Relaxed structures from a DFT study of a free-standing 0.61 nm thick (111) film of CoSi2 (Fm-3m); 6 atomic layers, both faces Si-terminated and cut 0.77 Å above the next Co layer, with 8.2 H atoms/nm² adsorbed in an ordered layer on the top face

They can include metastable forms, forms that only their symmetry keeps from distorting, and reference structures, such as a clean host or a free molecule. Many lattices were held, and may come from another functional.

A film (2 Co, 1 H and 4 Si atoms), relaxed in PBEsol:
7
Lattice="3.757 0 0 1.8785 3.2536 0 0 0 19.6" pbc="T T F"
Si 0.016 0.002 7.662
Co 3.772 2.172 8.309
Si 1.893 1.087 8.966
Si 3.752 2.175 10.613
Co 1.872 1.091 11.197
Si 3.751 0.007 11.852
H 3.762 0.022 13.367

A film (2 Co, 1 H and 4 Si atoms), relaxed in PBEsol:
7
Lattice="3.757 0 0 1.8785 3.2536 0 0 0 19.6" pbc="T T F"
Si 3.727 0.085 7.538
Co 3.729 2.255 8.226
Si 1.849 1.171 8.962
Si 3.72 2.253 10.468
Co 1.871 1.186 11.38
Si 3.751 0.103 11.834
H 1.267 0.858 12.796

A film (2 Co, 1 H and 4 Si atoms), relaxed in PBEsol:
7
Lattice="3.757 0 0 1.8785 3.2536 0 0 0 19.6" pbc="T T F"
Si 0.161 0.037 7.458
Co 3.918 2.205 8.147
Si 2.04 1.121 8.882
Si 3.918 2.212 10.388
Co 2.04 1.093 11.3
Si 0.161 0.006 11.755
H 2.04 1.78 12.717

A film (2 Co, 1 H and 4 Si atoms), relaxed in r2SCAN:
7
Lattice="3.757 0 0 1.8785 3.2536 0 0 0 19.6" pbc="T T F"
Si 0.161 0.03 7.471
Co 3.918 2.195 8.153
Si 2.04 1.111 8.878
Si 3.918 2.215 10.392
Co 2.04 1.092 11.3
Si 2.04 3.251 11.748
H 2.04 1.813 12.704
